Relaxed structures: F-43m CdS(100) on P4/nmm Ba2OTe(001)

8 cells of CdS(100) on 5 of Ba2OTe(001), with [001] along [120]; the film is strained by −3.8% and −3.8% in the plane and +5.7% along its normal. The learned potential PET-MAD placed the film on the substrate, for up to three pairs of terminations. DFT then relaxed up to 6 Å on each side of the interface, with the rest of the substrate held and the rest of the film rigid, and the same atoms of each slab alone.

The interface (40 Ba, 64 Cd, 20 O, 64 S and 20 Te atoms), relaxed in r2SCAN+rVV10:
208
Lattice="5.0417 10.0835 0 -10.0835 5.0417 0 0 0 56" pbc="T T F"
Ba -5.038 2.524 7.291
Ba 0.003 2.524 7.291
Ba -5.038 7.565 7.291
Ba 0.003 7.565 7.291
Ba -5.038 12.607 7.291
Te -7.561 5.045 7.613
Te -2.519 5.045 7.613
Te 2.523 5.045 7.613
Te -2.519 10.087 7.613
Te 2.523 10.087 7.613
O -5.037 2.526 9.671
O 0.005 2.526 9.671
O -5.037 7.567 9.671
O 0.005 7.567 9.671
O -5.037 12.609 9.671
Ba -2.528 2.521 10.573
Ba -5.048 5.042 10.577
Ba -0.006 5.042 10.577
Ba -7.57 7.563 10.573
Ba -2.528 7.563 10.573
Ba 2.514 7.563 10.573
Ba -5.048 10.083 10.577
Ba -0.006 10.083 10.577
Ba 5.036 10.083 10.577
Ba -2.528 12.605 10.573
O -7.563 5.042 11.454
O -2.521 5.042 11.454
O 2.521 5.042 11.454
O -2.521 10.084 11.454
O 2.521 10.084 11.454
Te -5.042 2.521 13.538
Te 0 2.521 13.538
Te -5.042 7.563 13.538
Te 0 7.563 13.538
Te -5.042 12.604 13.538
Ba -7.563 5.042 13.893
Ba -2.521 5.042 13.893
Ba 2.521 5.042 13.893
Ba -2.521 10.084 13.893
Ba 2.521 10.084 13.893
Ba -5.042 2.521 17.207
Ba 0 2.521 17.207
Ba -5.042 7.563 17.207
Ba 0 7.563 17.207
Ba -5.042 12.604 17.207
Te -7.563 5.042 17.561
Te -2.521 5.042 17.561
Te 2.521 5.042 17.561
Te -2.521 10.084 17.561
Te 2.521 10.084 17.561
O -5.042 2.521 19.645
O 0 2.521 19.645
O -5.042 7.563 19.645
O 0 7.563 19.645
O -5.042 12.604 19.645
Ba -0.003 0.005 20.541
Ba -2.521 2.519 20.542
Ba -5.035 5.037 20.54
Ba -2.501 7.511 20.541
Ba -7.568 7.581 20.508
Ba 2.502 7.612 20.54
Ba -5.039 10.084 20.489
Ba -2.513 12.588 20.508
Ba 0.013 5.065 20.558
Ba -0.013 10.058 20.557
O -7.559 5.04 21.414
O -2.544 10.032 21.431
O -7.535 10.132 21.431
O -2.509 4.957 21.552
O 2.515 10.164 21.55
Te 0.173 2.514 23.336
Te -5.07 7.55 23.252
Te 0.002 7.561 23.274
Te -5.007 12.616 23.253
Te -0.166 12.607 23.334
Ba -7.558 5.04 23.868
Ba 2.518 5.265 23.867
Ba -2.512 9.86 23.868
Ba -2.405 5.003 24.028
Ba 2.41 10.116 24.026
Cd 1.1 2.698 26.001
Cd -4.704 7.286 25.989
Cd -1.079 12.425 26.003
Cd -5.364 12.893 25.99
S -2.257 7.404 26.606
S 2.273 7.731 26.608
S -9.38 5.016 26.808
S -5.725 5.075 26.805
S -6.818 8.846 26.78
S -3.248 11.329 26.781
S -1.06 3.545 26.872
S 1.087 11.594 26.87
Cd -1.22 5.66 28.206
Cd 1.244 9.479 28.207
Cd 2.817 5.924 28.308
Cd -2.794 9.21 28.309
Cd -0.604 1.565 28.38
Cd -4.413 3.491 28.377
Cd -6.458 6.903 28.531
Cd -3.601 13.271 28.531
S 0.778 5.743 29.814
S -4.59 8.143 29.825
S -0.755 9.399 29.813
S -5.474 12.038 29.824
S -2.829 4.548 29.937
S -8.522 6.832 29.908
S 2.851 10.593 29.938
S -1.537 13.351 29.907
Cd -2.51 2.529 31.41
Cd 1.272 3.789 31.41
Cd -7.551 5.05 31.41
Cd -3.77 6.31 31.41
Cd 0.011 7.571 31.41
Cd 3.793 8.831 31.41
Cd -5.031 10.091 31.41
Cd -1.249 11.352 31.41
S -0.619 3.159 32.959
S -5.661 5.68 32.959
S -1.879 6.94 32.959
S 1.902 8.201 32.959
S -6.921 9.461 32.959
S -3.14 10.722 32.959
S 0.641 11.982 32.959
S -4.4 14.503 32.959
Cd 0.011 1.268 34.508
Cd -5.031 3.789 34.508
Cd -1.249 5.05 34.508
Cd 2.532 6.31 34.508
Cd -6.291 7.571 34.508
Cd -2.51 8.831 34.508
Cd 1.272 10.091 34.508
Cd -3.77 12.612 34.508
S -3.14 4.42 36.056
S 0.641 5.68 36.056
S -8.182 6.94 36.056
S -4.4 8.201 36.056
S -0.619 9.461 36.056
S 3.162 10.722 36.056
S -5.661 11.982 36.056
S -1.879 13.243 36.056
Cd -2.51 2.529 37.605
Cd 1.272 3.789 37.605
Cd -7.551 5.05 37.605
Cd -3.77 6.31 37.605
Cd 0.011 7.571 37.605
Cd 3.793 8.831 37.605
Cd -5.031 10.091 37.605
Cd -1.249 11.352 37.605
S -0.619 3.159 39.154
S -5.661 5.68 39.154
S -1.879 6.94 39.154
S 1.902 8.201 39.154
S -6.921 9.461 39.154
S -3.14 10.722 39.154
S 0.641 11.982 39.154
S -4.4 14.503 39.154
Cd 0.011 1.268 40.703
Cd -5.031 3.789 40.703
Cd -1.249 5.05 40.703
Cd 2.532 6.31 40.703
Cd -6.291 7.571 40.703
Cd -2.51 8.831 40.703
Cd 1.272 10.091 40.703
Cd -3.77 12.612 40.703
S -3.14 4.42 42.251
S 0.641 5.68 42.251
S -8.182 6.94 42.251
S -4.4 8.201 42.251
S -0.619 9.461 42.251
S 3.162 10.722 42.251
S -5.661 11.982 42.251
S -1.879 13.243 42.251
Cd -2.51 2.529 43.8
Cd 1.272 3.789 43.8
Cd -7.551 5.05 43.8
Cd -3.77 6.31 43.8
Cd 0.011 7.571 43.8
Cd 3.793 8.831 43.8
Cd -5.031 10.091 43.8
Cd -1.249 11.352 43.8
S -0.632 3.159 45.335
S -5.674 5.679 45.335
S -1.869 6.947 45.336
S 1.889 8.2 45.335
S -6.911 9.467 45.336
S -3.153 10.721 45.335
S 0.651 11.988 45.336
S -4.39 14.509 45.336
Cd 0.004 1.269 46.895
Cd -5.038 3.79 46.895
Cd -1.249 5.051 46.896
Cd 2.525 6.311 46.895
Cd -6.291 7.572 46.896
Cd -2.517 8.832 46.895
Cd 1.272 10.093 46.896
Cd -3.77 12.614 46.896
S -3.247 4.729 48.465
S 0.737 5.383 48.475
S -8.289 7.25 48.465
S -4.305 7.904 48.475
S -0.727 9.771 48.465
S 3.258 10.425 48.475
S -5.768 12.292 48.465
S -1.784 12.945 48.475
Cd -2.517 2.535 48.732
Cd -7.559 5.056 48.732
Cd 0.004 7.577 48.732
Cd -5.038 10.098 48.732

The strained slab of F-43m CdS(100) alone (64 Cd and 64 S atoms), relaxed in r2SCAN+rVV10:
128
Lattice="5.0417 10.0835 0 -10.0835 5.0417 0 0 0 35.84" pbc="T T F"
Cd 1.276 3.786 6.793
Cd -3.764 6.307 6.794
Cd 3.798 8.827 6.793
Cd -1.244 11.348 6.792
S -0.921 3.06 7.056
S -5.957 5.578 7.056
S -1.573 7.044 7.058
S 1.603 8.097 7.058
S -6.614 9.562 7.058
S -3.44 10.623 7.058
S 0.949 12.083 7.055
S -4.094 14.608 7.058
Cd 0.01 1.27 8.632
Cd -5.027 3.785 8.633
Cd -1.246 5.051 8.632
Cd 2.535 6.308 8.633
Cd -6.291 7.567 8.631
Cd -2.511 8.831 8.632
Cd 1.272 10.09 8.631
Cd -3.768 12.616 8.631
S -3.141 4.434 10.193
S 0.646 5.671 10.192
S -8.185 6.955 10.192
S -4.399 8.191 10.191
S -0.624 9.475 10.191
S 3.164 10.713 10.192
S -5.663 11.997 10.193
S -1.875 13.234 10.192
Cd -2.508 2.532 11.726
Cd 1.273 3.793 11.726
Cd -7.55 5.053 11.726
Cd -3.769 6.314 11.726
Cd 0.012 7.574 11.726
Cd 3.794 8.834 11.726
Cd -5.029 10.095 11.726
Cd -1.248 11.355 11.726
S -0.618 3.162 13.275
S -5.659 5.683 13.275
S -1.878 6.944 13.275
S 1.903 8.204 13.275
S -6.92 9.465 13.275
S -3.139 10.725 13.275
S 0.643 11.986 13.275
S -4.399 14.506 13.275
Cd 0.013 1.272 14.824
Cd -5.029 3.793 14.824
Cd -1.248 5.053 14.824
Cd 2.533 6.314 14.824
Cd -6.29 7.574 14.824
Cd -2.508 8.834 14.824
Cd 1.273 10.095 14.824
Cd -3.769 12.616 14.824
S -3.139 4.423 16.373
S 0.643 5.683 16.373
S -8.18 6.944 16.373
S -4.399 8.204 16.373
S -0.618 9.465 16.373
S 3.164 10.725 16.373
S -5.66 11.986 16.373
S -1.878 13.246 16.373
Cd -2.508 2.532 17.921
Cd 1.273 3.793 17.921
Cd -7.55 5.053 17.921
Cd -3.769 6.314 17.921
Cd 0.012 7.574 17.921
Cd 3.794 8.834 17.921
Cd -5.029 10.095 17.921
Cd -1.248 11.355 17.921
S -0.618 3.162 19.47
S -5.659 5.683 19.47
S -1.878 6.944 19.47
S 1.903 8.204 19.47
S -6.92 9.465 19.47
S -3.139 10.725 19.47
S 0.643 11.986 19.47
S -4.399 14.506 19.47
Cd 0.013 1.272 21.019
Cd -5.029 3.793 21.019
Cd -1.248 5.053 21.019
Cd 2.533 6.314 21.019
Cd -6.29 7.574 21.019
Cd -2.508 8.834 21.019
Cd 1.273 10.095 21.019
Cd -3.769 12.616 21.019
S -3.139 4.423 22.567
S 0.643 5.683 22.567
S -8.18 6.944 22.567
S -4.399 8.204 22.567
S -0.618 9.465 22.567
S 3.164 10.725 22.567
S -5.66 11.986 22.567
S -1.878 13.246 22.567
Cd -2.508 2.532 24.116
Cd 1.273 3.793 24.116
Cd -7.55 5.053 24.116
Cd -3.769 6.314 24.116
Cd 0.012 7.574 24.116
Cd 3.794 8.834 24.116
Cd -5.029 10.095 24.116
Cd -1.248 11.355 24.116
S -0.63 3.162 25.652
S -5.672 5.683 25.652
S -1.868 6.95 25.652
S 1.89 8.204 25.652
S -6.91 9.471 25.652
S -3.151 10.724 25.652
S 0.653 11.992 25.652
S -4.389 14.512 25.652
Cd 0.005 1.272 27.211
Cd -5.036 3.793 27.211
Cd -1.248 5.055 27.212
Cd 2.526 6.314 27.211
Cd -6.289 7.575 27.212
Cd -2.516 8.835 27.211
Cd 1.273 10.096 27.212
Cd -3.769 12.617 27.212
S -3.246 4.732 28.782
S 0.738 5.386 28.791
S -8.288 7.253 28.782
S -4.303 7.907 28.791
S -0.725 9.774 28.782
S 3.259 10.428 28.791
S -5.767 12.295 28.782
S -1.782 12.949 28.791
Cd -2.516 2.539 29.048
Cd -7.558 5.059 29.048
Cd 0.005 7.58 29.048
Cd -5.037 10.101 29.048

The interface (40 Ba, 64 Cd, 20 O, 64 S and 20 Te atoms), relaxed in r2SCAN+rVV10:
208
Lattice="5.0417 10.0835 0 -10.0835 5.0417 0 0 0 60.48" pbc="T T F"
Ba -5.038 2.524 7.912
Ba 0.003 2.524 7.912
Ba -5.038 7.565 7.912
Ba 0.003 7.565 7.912
Ba -5.038 12.607 7.912
Te -7.561 5.045 8.233
Te -2.519 5.045 8.233
Te 2.523 5.045 8.233
Te -2.519 10.087 8.233
Te 2.523 10.087 8.233
O -5.037 2.526 10.292
O 0.005 2.526 10.292
O -5.037 7.567 10.292
O 0.005 7.567 10.292
O -5.037 12.609 10.292
Ba -2.528 2.521 11.193
Ba -5.048 5.042 11.198
Ba -0.006 5.042 11.198
Ba -7.57 7.563 11.193
Ba -2.528 7.563 11.193
Ba 2.514 7.563 11.193
Ba -5.048 10.083 11.198
Ba -0.006 10.083 11.198
Ba 5.036 10.083 11.198
Ba -2.528 12.605 11.193
O -7.563 5.042 12.074
O -2.521 5.042 12.074
O 2.521 5.042 12.074
O -2.521 10.084 12.074
O 2.521 10.084 12.074
Te -5.042 2.521 14.159
Te 0 2.521 14.159
Te -5.042 7.563 14.159
Te 0 7.563 14.159
Te -5.042 12.604 14.159
Ba -7.563 5.042 14.513
Ba -2.521 5.042 14.513
Ba 2.521 5.042 14.513
Ba -2.521 10.084 14.513
Ba 2.521 10.084 14.513
Ba -5.042 2.521 17.827
Ba 0 2.521 17.827
Ba -5.042 7.563 17.827
Ba 0 7.563 17.827
Ba -5.042 12.604 17.827
Te -7.563 5.042 18.181
Te -2.521 5.042 18.181
Te 2.521 5.042 18.181
Te -2.521 10.084 18.181
Te 2.521 10.084 18.181
O -5.042 2.521 20.266
O 0 2.521 20.266
O -5.042 7.563 20.266
O 0 7.563 20.266
O -5.042 12.604 20.266
Ba -2.518 2.516 21.175
Ba -10.07 5.042 21.177
Ba -5.047 5.042 21.176
Ba 0.005 5.046 21.177
Ba -7.56 7.566 21.183
Ba -2.523 7.568 21.173
Ba 2.522 7.574 21.179
Ba -5.045 10.085 21.172
Ba 0.003 10.083 21.187
Ba -2.518 12.597 21.182
O -7.556 5.027 22.091
O -2.525 5.042 22.101
O 2.524 5.066 22.081
O -2.533 10.08 22.074
O 2.547 10.088 22.09
Te 0.024 2.568 24.021
Te -5.064 7.536 24.046
Te -0.017 7.6 24.081
Te 0.026 12.556 24.086
Te -5.025 12.611 24.177
Ba -7.567 5.033 24.515
Ba -2.534 5.045 24.48
Ba -7.541 10.106 24.503
Ba -2.528 10.076 24.5
Ba 2.554 10.091 24.507
S -0.855 1.328 27.336
S -5.854 4.206 27.356
S 1.208 6.154 27.398
S -3.948 8.922 27.389
Cd -1.383 2.849 29.131
Cd 0.889 7.789 29.127
Cd -3.944 10.558 29.15
Cd -0.446 12.648 29.073
Cd 2.155 4.854 29.189
Cd -6.715 5.521 29.179
Cd -3.201 7.465 29.154
Cd 4.389 9.85 29.153
S -3.468 2.661 30.597
S -1.146 7.678 30.621
S 2.607 8.883 30.632
S -2.165 11.544 30.601
S 0.287 3.915 30.678
S -8.698 5.132 30.662
S -4.881 6.41 30.706
S -5.973 10.255 30.689
Cd 0.857 2.013 32.223
Cd -4.166 4.505 32.205
Cd -0.44 5.804 32.2
Cd 3.37 7.07 32.228
Cd -5.469 8.316 32.23
Cd -1.665 9.601 32.198
Cd 2.086 10.84 32.196
Cd -2.942 13.352 32.215
S -1.046 1.386 33.749
S -6.088 3.907 33.749
S -2.306 5.168 33.749
S 1.475 6.428 33.749
S -7.348 7.689 33.749
S -3.567 8.949 33.749
S 0.215 10.209 33.749
S -4.827 12.73 33.749
Cd -1.676 3.277 35.298
Cd 2.105 4.537 35.298
Cd -6.718 5.798 35.298
Cd -2.936 7.058 35.298
Cd 0.845 8.319 35.298
Cd 4.626 9.579 35.298
Cd -4.197 10.84 35.298
Cd -0.415 12.1 35.298
S -3.567 2.647 36.847
S 0.215 3.907 36.847
S -8.608 5.168 36.847
S -4.827 6.428 36.847
S -1.046 7.689 36.847
S 2.736 8.949 36.847
S -6.088 10.209 36.847
S -2.306 11.47 36.847
Cd 0.845 2.017 38.396
Cd -4.197 4.537 38.396
Cd -0.415 5.798 38.396
Cd 3.366 7.058 38.396
Cd -5.457 8.319 38.396
Cd -1.676 9.579 38.396
Cd 2.105 10.84 38.396
Cd -2.936 13.361 38.396
S -1.046 1.386 39.944
S -6.088 3.907 39.944
S -2.306 5.168 39.944
S 1.475 6.428 39.944
S -7.348 7.689 39.944
S -3.567 8.949 39.944
S 0.215 10.209 39.944
S -4.827 12.73 39.944
Cd -1.676 3.277 41.493
Cd 2.105 4.537 41.493
Cd -6.718 5.798 41.493
Cd -2.936 7.058 41.493
Cd 0.845 8.319 41.493
Cd 4.626 9.579 41.493
Cd -4.197 10.84 41.493
Cd -0.415 12.1 41.493
S -3.567 2.647 43.042
S 0.215 3.907 43.042
S -8.608 5.168 43.042
S -4.827 6.428 43.042
S -1.046 7.689 43.042
S 2.736 8.949 43.042
S -6.088 10.209 43.042
S -2.306 11.47 43.042
Cd 0.845 2.017 44.591
Cd -4.197 4.537 44.591
Cd -0.415 5.798 44.591
Cd 3.366 7.058 44.591
Cd -5.457 8.319 44.591
Cd -1.676 9.579 44.591
Cd 2.105 10.84 44.591
Cd -2.936 13.361 44.591
S -1.046 1.386 46.139
S -6.088 3.907 46.139
S -2.306 5.168 46.139
S 1.475 6.428 46.139
S -7.348 7.689 46.139
S -3.567 8.949 46.139
S 0.215 10.209 46.139
S -4.827 12.73 46.139
Cd -1.67 3.26 47.686
Cd 2.102 4.551 47.684
Cd -6.712 5.781 47.686
Cd -2.94 7.072 47.684
Cd 0.851 8.302 47.686
Cd 4.623 9.592 47.684
Cd -4.191 10.823 47.686
Cd -0.419 12.113 47.684
S -3.571 2.656 49.235
S 0.214 3.911 49.236
S -8.613 5.177 49.235
S -4.828 6.432 49.236
S -1.05 7.698 49.235
S 2.734 8.953 49.236
S -6.092 10.219 49.235
S -2.307 11.474 49.236
Cd -0.819 5.674 50.734
Cd -5.861 8.195 50.734
Cd 1.702 10.716 50.734
Cd -3.34 13.237 50.734
Cd -3.815 4.673 50.751
Cd -8.857 7.194 50.751
Cd -1.294 9.715 50.751
Cd -6.336 12.236 50.751
S -2.3 5.145 52.519
S -7.341 7.666 52.519
S 0.221 10.187 52.519
S -4.821 12.707 52.519

The strained slab of F-43m CdS(100) alone (64 Cd and 64 S atoms), relaxed in r2SCAN+rVV10:
128
Lattice="5.0417 10.0835 0 -10.0835 5.0417 0 0 0 38.4" pbc="T T F"
S -6.384 4.574 6.71
S -3.64 8.257 6.71
S 0.185 2.439 6.834
S 0.677 6.557 6.872
Cd -8.452 5.721 7.683
Cd -4.991 6.335 7.71
Cd -1.578 7.364 7.732
Cd 1.32 4.461 8.141
Cd -1.562 2.586 8.595
Cd 1.639 7.966 8.617
Cd -4.199 9.805 8.564
Cd -1.007 13.081 8.584
S -6.461 9.986 9.624
S -3.788 2.499 9.699
S -2.619 11.48 9.689
S 3.394 9.106 9.803
S -0.599 8.073 9.937
S -7.808 5.433 10.034
S -4.037 6.61 9.964
S -0.082 3.931 10.155
Cd -4.183 4.516 11.348
Cd 3.409 6.98 11.306
Cd -5.495 8.177 11.309
Cd 2.127 10.66 11.348
Cd 0.872 1.954 11.39
Cd -0.53 6.061 11.419
Cd -1.739 9.779 11.396
Cd -3.039 13.44 11.368
S -1.042 1.394 12.914
S -6.084 3.915 12.914
S -2.303 5.176 12.914
S 1.479 6.436 12.914
S -7.344 7.697 12.914
S -3.563 8.957 12.914
S 0.218 10.217 12.914
S -4.824 12.738 12.914
Cd -1.673 3.285 14.462
Cd 2.109 4.545 14.462
Cd -6.714 5.806 14.462
Cd -2.933 7.066 14.462
Cd 0.848 8.327 14.462
Cd 4.63 9.587 14.462
Cd -4.193 10.848 14.462
Cd -0.412 12.108 14.462
S -3.563 2.655 16.011
S 0.218 3.915 16.011
S -8.605 5.176 16.011
S -4.824 6.436 16.011
S -1.042 7.697 16.011
S 2.739 8.957 16.011
S -6.084 10.217 16.011
S -2.303 11.478 16.011
Cd 0.848 2.025 17.56
Cd -4.193 4.545 17.56
Cd -0.412 5.806 17.56
Cd 3.369 7.066 17.56
Cd -5.454 8.327 17.56
Cd -1.673 9.587 17.56
Cd 2.109 10.848 17.56
Cd -2.933 13.368 17.56
S -1.042 1.394 19.108
S -6.084 3.915 19.108
S -2.303 5.176 19.108
S 1.479 6.436 19.108
S -7.344 7.697 19.108
S -3.563 8.957 19.108
S 0.218 10.217 19.108
S -4.824 12.738 19.108
Cd -1.673 3.285 20.657
Cd 2.109 4.545 20.657
Cd -6.714 5.806 20.657
Cd -2.933 7.066 20.657
Cd 0.848 8.327 20.657
Cd 4.63 9.587 20.657
Cd -4.193 10.848 20.657
Cd -0.412 12.108 20.657
S -3.563 2.655 22.206
S 0.218 3.915 22.206
S -8.605 5.176 22.206
S -4.824 6.436 22.206
S -1.042 7.697 22.206
S 2.739 8.957 22.206
S -6.084 10.217 22.206
S -2.303 11.478 22.206
Cd 0.848 2.025 23.755
Cd -4.193 4.545 23.755
Cd -0.412 5.806 23.755
Cd 3.369 7.066 23.755
Cd -5.454 8.327 23.755
Cd -1.673 9.587 23.755
Cd 2.109 10.848 23.755
Cd -2.933 13.368 23.755
S -1.042 1.394 25.303
S -6.084 3.915 25.303
S -2.303 5.176 25.303
S 1.479 6.436 25.303
S -7.344 7.697 25.303
S -3.563 8.957 25.303
S 0.218 10.217 25.303
S -4.824 12.738 25.303
Cd -1.666 3.268 26.85
Cd 2.105 4.559 26.848
Cd -6.708 5.789 26.85
Cd -2.937 7.08 26.848
Cd 0.854 8.31 26.85
Cd 4.626 9.6 26.848
Cd -4.187 10.831 26.85
Cd -0.416 12.121 26.848
S -3.568 2.664 28.399
S 0.217 3.919 28.4
S -8.609 5.185 28.399
S -4.825 6.44 28.4
S -1.047 7.706 28.399
S 2.738 8.961 28.4
S -6.088 10.227 28.399
S -2.304 11.482 28.4
Cd -3.812 4.681 29.915
Cd -0.816 5.682 29.898
Cd -8.853 7.202 29.915
Cd -5.857 8.203 29.898
Cd -1.291 9.723 29.915
Cd 1.705 10.724 29.898
Cd -6.332 12.244 29.915
Cd -3.336 13.245 29.898
S -2.296 5.153 31.683
S -7.338 7.674 31.683
S 0.225 10.194 31.683
S -4.817 12.715 31.683
